Relaxed structures from a DFT study of gaseous InMe2(OtBu); name: (tert-butoxo)dimethylindium

They can include metastable forms and fragments. An ion may have rearranged or come apart. Learned potentials proposed many of the starting structures.

The neutral form of InMe2(OtBu) (6 C, 15 H, 1 In and 1 O atoms, singlet), relaxed in ωB97X-D3(BJ):
23
pbc="F F F"
In 1.221 1.294 0.087
C 2.603 2.135 -1.299
H 2.044 2.645 -2.099
H 3.293 2.854 -0.836
H 3.182 1.323 -1.764
C 0.742 1.679 2.134
H 1.233 0.927 2.772
H 1.09 2.675 2.444
H -0.343 1.611 2.304
C -2.016 -0.123 -0.107
C -0.777 -0.983 -0.392
C -0.327 -1.702 0.887
C -1.097 -2.013 -1.482
O 0.269 -0.168 -0.892
H -1.799 0.624 0.674
H -2.867 -0.733 0.24
H -2.32 0.409 -1.022
H -0.111 -0.976 1.689
H 0.588 -2.283 0.687
H -1.101 -2.391 1.261
H -1.394 -1.497 -2.408
H -0.202 -2.617 -1.7
H -1.912 -2.688 -1.175

The cation of InMe2(OtBu) (6 C, 15 H, 1 In and 1 O atoms, charge +1, doublet), relaxed in ωB97X-D3(BJ):
23
pbc="F F F"
In -1.717 0.64 0.939
C -2.253 2.27 -0.257
H -2.47 1.917 -1.275
H -1.421 2.988 -0.294
H -3.14 2.774 0.153
C -1.555 -0.682 2.554
H -2.302 -0.447 3.324
H -0.551 -0.603 2.998
H -1.71 -1.711 2.198
C 1.403 0.748 0.024
C 0.843 -0.457 -0.733
C 1.274 -1.802 -0.045
C 1.243 -0.486 -2.213
O -0.539 -0.522 -0.627
H 1.137 0.704 1.096
H 2.501 0.772 -0.028
H 1.029 1.686 -0.415
H 2.372 -1.836 -0.104
H 0.849 -2.662 -0.577
H 0.966 -1.822 1.01
H 2.338 -0.544 -2.296
H 0.799 -1.355 -2.718
H 0.903 0.431 -2.715

The anion of InMe2(OtBu) (6 C, 15 H, 1 In and 1 O atoms, charge -1, doublet), relaxed in ωB97X-D3(BJ):
23
pbc="F F F"
In 1.786 0.78 0.305
C 2.535 2.135 -1.273
H 1.699 2.757 -1.64
H 3.331 2.801 -0.899
H 2.933 1.556 -2.123
C 0.678 1.877 1.897
H 0.191 1.199 2.619
H 1.375 2.525 2.455
H -0.1 2.517 1.441
C -1.854 -0.124 0.052
C -0.692 -1.065 -0.329
C -0.301 -1.905 0.903
C -1.164 -2.015 -1.448
O 0.386 -0.332 -0.815
H -1.537 0.561 0.853
H -2.746 -0.679 0.396
H -2.133 0.485 -0.824
H 0.023 -1.247 1.726
H 0.544 -2.564 0.649
H -1.142 -2.525 1.264
H -1.435 -1.424 -2.339
H -0.341 -2.691 -1.728
H -2.037 -2.621 -1.144
